Relaxed crystal structures

Y2RuZn4 (P4/nmm), relaxed in r2SCAN:
{"group": "P4/nmm", "origin": 2, "cell": {"a": 6.907, "c": 5.285}, "sites": [["Y", "2a", 0.75, 0.25, 0], ["Y", "2c", 0.25, 0.25, 0.2298], ["Ru", "2b", 0.75, 0.25, 0.5], ["Zn", "8j", 0.0636, 0.0636, 0.7051]]}

Y2Zn2Ga3 (Cmcm), relaxed in r2SCAN:
{"group": "Cmcm", "cell": {"a": 4.269, "b": 18.465, "c": 6.873}, "sites": [["Y", "4c", 0, 0.0501, 0.25], ["Y", "4c", 0, 0.8425, 0.25], ["Zn", "8f", 0, 0.3151, 0.5635], ["Ga", "4c", 0, 0.2241, 0.25], ["Ga", "8f", 0, 0.44, 0.0718]]}

RuCuZn2 (P4/mmm), relaxed in r2SCAN:
{"group": "P4/mmm", "cell": {"a": 3.956, "c": 3.294}, "sites": [["Ru", "1a", 0, 0, 0], ["Cu", "1c", 0.5, 0.5, 0], ["Zn", "2e", 0, 0.5, 0.5]]}

La2Y3Ru2 (C2/m), relaxed in r2SCAN:
{"group": "C2/m", "cell": {"a": 12.367, "b": 3.853, "c": 9.124, "beta": 115.32}, "sites": [["La", "4i", 0.3267, 0, 0.2031], ["Y", "2a", 0, 0, 0], ["Y", "4i", 0.1206, 0, 0.416], ["Ru", "4i", 0.3139, 0, 0.7633]]}

La2Y3Ru2 (C2/c), relaxed in r2SCAN:
{"group": "C2/c", "cell": {"a": 16.493, "b": 6.619, "c": 7.155, "beta": 96.38}, "sites": [["La", "8f", 0.0976, 0.1213, 0.3978], ["Y", "8f", 0.2145, 0.5757, 0.3145], ["Y", "4e", 0, 0.5724, 0.25], ["Ru", "8f", 0.112, 0.2748, 0.0841]]}

La2Y3Ru2 (C2/c), relaxed in HSE06:
{"group": "C2/c", "cell": {"a": 16.463, "b": 6.628, "c": 7.143, "beta": 96.44}, "sites": [["La", "8f", 0.098, 0.1245, 0.3973], ["Y", "8f", 0.2144, 0.5748, 0.3138], ["Y", "4e", 0, 0.5737, 0.25], ["Ru", "8f", 0.1124, 0.2751, 0.0853]]}
